Relaxed structures: P63/mmc Mo2GaC(0001) on Fd-3m Si(111)

7 cells of Mo2GaC(0001) on 4 of Si(111), with [41-50] along [10-1]; the film is strained by −4.7% and −4.7% in the plane and +6.4% along its normal. The learned potential PET-MAD placed the film on the substrate, for up to three pairs of terminations. DFT then relaxed up to 6 Å on each side of the interface, with the rest of the substrate held and the rest of the film rigid, and the same atoms of each slab alone.

The interface (14 C, 14 Ga, 4 H, 28 Mo and 64 Si atoms), relaxed in r2SCAN+rVV10:
124
Lattice="7.6806 0 0 -3.8403 6.6516 0 0 0 51.2" pbc="T T F"
H 0.012 0.006 6.792
H 3.852 0.006 6.792
H -1.909 3.332 6.792
H 1.932 3.332 6.792
Si 0.009 0.004 8.286
Si 3.849 0.004 8.286
Si -1.912 3.33 8.286
Si 1.929 3.33 8.286
Si 1.928 1.111 9.042
Si 5.768 1.111 9.042
Si 0.008 4.437 9.042
Si 3.848 4.437 9.042
Si 1.929 1.112 11.391
Si 5.77 1.112 11.391
Si 0.009 4.438 11.391
Si 3.85 4.438 11.391
Si 0.01 2.22 12.171
Si 3.85 2.22 12.171
Si -1.911 5.546 12.171
Si 1.93 5.546 12.171
Si 0 2.217 14.518
Si 3.84 2.217 14.518
Si -1.92 5.543 14.518
Si 1.92 5.543 14.518
Si 0 0 15.302
Si 3.84 0 15.302
Si -1.92 3.326 15.302
Si 1.92 3.326 15.302
Si 0 0 17.653
Si 3.84 0 17.653
Si -1.92 3.326 17.653
Si 1.92 3.326 17.653
Si 1.92 1.109 18.437
Si 5.76 1.109 18.437
Si 0 4.434 18.437
Si 3.84 4.434 18.437
Si 1.92 1.109 20.789
Si 5.76 1.109 20.789
Si 0 4.434 20.789
Si 3.84 4.434 20.789
Si 0 2.217 21.573
Si 3.84 2.217 21.573
Si -1.92 5.543 21.573
Si 1.92 5.543 21.573
Si 0 2.217 23.924
Si 3.84 2.217 23.924
Si -1.92 5.543 23.924
Si 1.92 5.543 23.924
Si 0 0 24.708
Si 3.84 0 24.708
Si -1.92 3.326 24.708
Si 1.92 3.326 24.708
Si 3.933 0.068 27.055
Si 1.967 3.297 27.063
Si 5.703 3.374 27.085
Si 3.715 6.641 27.078
Si 1.88 1 27.615
Si 0.018 4.458 27.607
Si 3.804 4.471 28.021
Si 5.781 1.245 28.095
Si 1.976 0.596 29.863
Si 0.213 4.284 29.877
Si 3.691 4.348 30.498
Si 5.883 1.438 30.592
Si 3.478 2.048 30.816
Si -1.747 5.093 30.801
Si 1.674 5.808 30.77
Si 0.812 2.296 30.879
Mo 0.126 4.611 32.677
Mo 4.543 0.828 32.783
Mo 5.017 3.708 32.792
Mo -2.096 6.583 32.843
Mo -0.475 1.746 32.875
Mo 2.907 5.546 32.893
Mo 2.294 2.714 32.966
C -1.513 4.946 34.035
C 0.112 0.187 34.144
C 2.886 1.116 34.12
C 5.564 2.114 34.099
C 0.604 3.073 34.117
C 1.181 5.849 34.066
C 3.415 3.995 34.158
Mo 6.123 0.493 35.397
Mo 1.19 1.471 35.404
Mo 3.953 2.389 35.417
Mo -1.01 3.367 35.389
Mo 1.734 4.321 35.407
Mo 4.521 5.258 35.401
Mo -0.438 6.194 35.375
Ga 4.495 0.824 37.566
Ga -0.443 1.774 37.566
Ga 2.3 2.724 37.566
Ga 5.043 3.674 37.566
Ga 0.106 4.625 37.566
Ga 2.849 5.575 37.566
Ga -2.089 6.525 37.566
Mo 6.136 0.504 39.739
Mo 1.198 1.455 39.739
Mo 3.941 2.405 39.739
Mo -0.997 3.355 39.739
Mo 1.747 4.305 39.739
Mo 4.49 5.256 39.739
Mo -0.448 6.206 39.739
C 0.099 0.192 41.044
C 2.842 1.142 41.044
C 5.585 2.092 41.044
C 0.647 3.042 41.044
C 3.39 3.993 41.044
C -1.547 4.943 41.044
C 1.196 5.893 41.044
Mo 4.49 0.832 42.318
Mo -0.448 1.783 42.318
Mo 2.295 2.733 42.318
Mo 5.038 3.683 42.318
Mo 0.101 4.633 42.318
Mo 2.844 5.583 42.318
Mo -2.094 6.534 42.318
Ga 6.136 0.513 44.476
Ga 1.198 1.464 44.476
Ga 3.941 2.414 44.476
Ga -0.996 3.364 44.476
Ga 1.747 4.314 44.476
Ga 4.49 5.264 44.476
Ga -0.448 6.215 44.476

The strained slab of P63/mmc Mo2GaC(0001) alone (14 C, 14 Ga and 28 Mo atoms), relaxed in r2SCAN+rVV10:
56
Lattice="7.6806 0 0 -3.8403 6.6516 0 0 0 25.6" pbc="T T F"
Mo 4.473 0.796 7.02
Mo -0.465 1.746 7.02
Mo 2.278 2.696 7.02
Mo 5.022 3.647 7.02
Mo 0.084 4.597 7.02
Mo 2.827 5.547 7.02
Mo -2.11 6.497 7.02
C 0.089 0.16 8.252
C 2.832 1.111 8.252
C 5.575 2.061 8.252
C 0.638 3.012 8.252
C 3.38 3.961 8.252
C -1.557 4.912 8.252
C 1.186 5.862 8.252
Mo 6.128 0.475 9.554
Mo 1.19 1.426 9.554
Mo 3.933 2.376 9.554
Mo -1.004 3.326 9.554
Mo 1.739 4.277 9.554
Mo 4.482 5.227 9.554
Mo -0.455 6.177 9.554
Ga 4.48 0.794 11.717
Ga -0.457 1.744 11.717
Ga 2.285 2.694 11.717
Ga 5.029 3.644 11.717
Ga 0.091 4.594 11.717
Ga 2.834 5.545 11.717
Ga -2.103 6.495 11.717
Mo 6.121 0.474 13.89
Mo 1.184 1.425 13.89
Mo 3.927 2.375 13.89
Mo -1.011 3.325 13.89
Mo 1.732 4.275 13.89
Mo 4.475 5.226 13.89
Mo -0.462 6.176 13.89
C 0.084 0.162 15.195
C 2.827 1.112 15.195
C 5.57 2.062 15.195
C 0.633 3.012 15.195
C 3.376 3.962 15.195
C -1.562 4.913 15.195
C 1.181 5.863 15.195
Mo 4.475 0.802 16.469
Mo -0.462 1.752 16.469
Mo 2.281 2.703 16.469
Mo 5.024 3.653 16.469
Mo 0.086 4.603 16.469
Mo 2.829 5.553 16.469
Mo -2.108 6.503 16.469
Ga 6.121 0.483 18.627
Ga 1.184 1.433 18.627
Ga 3.927 2.384 18.627
Ga -1.011 3.334 18.627
Ga 1.732 4.284 18.627
Ga 4.475 5.234 18.627
Ga -0.462 6.185 18.627
